Relaxed crystal structures

Y2AlC (P63/mmc), relaxed in r2SCAN:
{"group": "P6_3/mmc", "cell": {"a": 3.577, "c": 15.961}, "sites": [["Y", "4f", "1/3", "2/3", 0.5854], ["Al", "2c", "1/3", "2/3", 0.25], ["C", "2a", 0, 0, 0]]}

W2AlC (P63/mmc), relaxed in r2SCAN:
{"group": "P6_3/mmc", "cell": {"a": 2.868, "c": 14.878}, "sites": [["W", "4f", "1/3", "2/3", 0.6556], ["C", "2c", "1/3", "2/3", 0.25], ["Al", "2a", 0, 0, 0]]}

W2AlC (P-6m2), relaxed in r2SCAN:
{"group": "P-6m2", "cell": {"a": 2.892, "c": 7.227}, "sites": [["W", "2g", 0, 0, 0.1933], ["C", "1c", "1/3", "2/3", 0], ["Al", "1f", "2/3", "1/3", 0.5]]}

WAlC2 (P63/mmc), relaxed in r2SCAN:
{"group": "P6_3/mmc", "cell": {"a": 2.974, "c": 10.268}, "sites": [["C", "4f", "1/3", "2/3", 0.6227], ["W", "2c", "1/3", "2/3", 0.25], ["Al", "2a", 0, 0, 0]]}

TaAlC2 (P63/mmc), relaxed in r2SCAN:
{"group": "P6_3/mmc", "cell": {"a": 3.086, "c": 10.086}, "sites": [["C", "4f", "1/3", "2/3", 0.6206], ["Ta", "2c", "1/3", "2/3", 0.25], ["Al", "2a", 0, 0, 0]]}

U2AlC (P63/mmc), relaxed in r2SCAN:
{"group": "P6_3/mmc", "cell": {"a": 3.074, "c": 17.251}, "sites": [["U", "4f", "1/3", "2/3", 0.591], ["Al", "2c", "1/3", "2/3", 0.25], ["C", "2a", 0, 0, 0]]}

Pa2AlC (P63/mmc), relaxed in r2SCAN:
{"group": "P6_3/mmc", "cell": {"a": 3.305, "c": 16.683}, "sites": [["Pa", "4f", "1/3", "2/3", 0.5918], ["Al", "2c", "1/3", "2/3", 0.25], ["C", "2a", 0, 0, 0]]}

Hf2AlC (P63/mmc), relaxed in r2SCAN:
{"group": "P6_3/mmc", "cell": {"a": 3.264, "c": 14.344}, "sites": [["Hf", "4f", "1/3", "2/3", 0.587], ["Al", "2c", "1/3", "2/3", 0.25], ["C", "2a", 0, 0, 0]]}

Sc2AlC (P63/mmc), relaxed in PBEsol:
{"group": "P6_3/mmc", "cell": {"a": 3.259, "c": 14.944}, "sites": [["Sc", "4f", "1/3", "2/3", 0.5825], ["Al", "2c", "1/3", "2/3", 0.25], ["C", "2a", 0, 0, 0]]}

Fe2AlC (P63/mmc), relaxed in r2SCAN:
{"group": "P6_3/mmc", "cell": {"a": 2.797, "c": 12.407}, "sites": [["Fe", "4f", "1/3", "2/3", 0.5855], ["Al", "2c", "1/3", "2/3", 0.25], ["C", "2a", 0, 0, 0]]}

Cr2AlC (P63/mmc), relaxed in r2SCAN:
{"group": "P6_3/mmc", "cell": {"a": 2.852, "c": 12.796}, "sites": [["Cr", "4f", "1/3", "2/3", 0.5857], ["Al", "2c", "1/3", "2/3", 0.25], ["C", "2a", 0, 0, 0]]}

Cr2AlC (P63/mmc), relaxed in PBEsol:
{"group": "P6_3/mmc", "cell": {"a": 2.812, "c": 12.598}, "sites": [["Cr", "4f", "1/3", "2/3", 0.5844], ["Al", "2c", "1/3", "2/3", 0.25], ["C", "2a", 0, 0, 0]]}
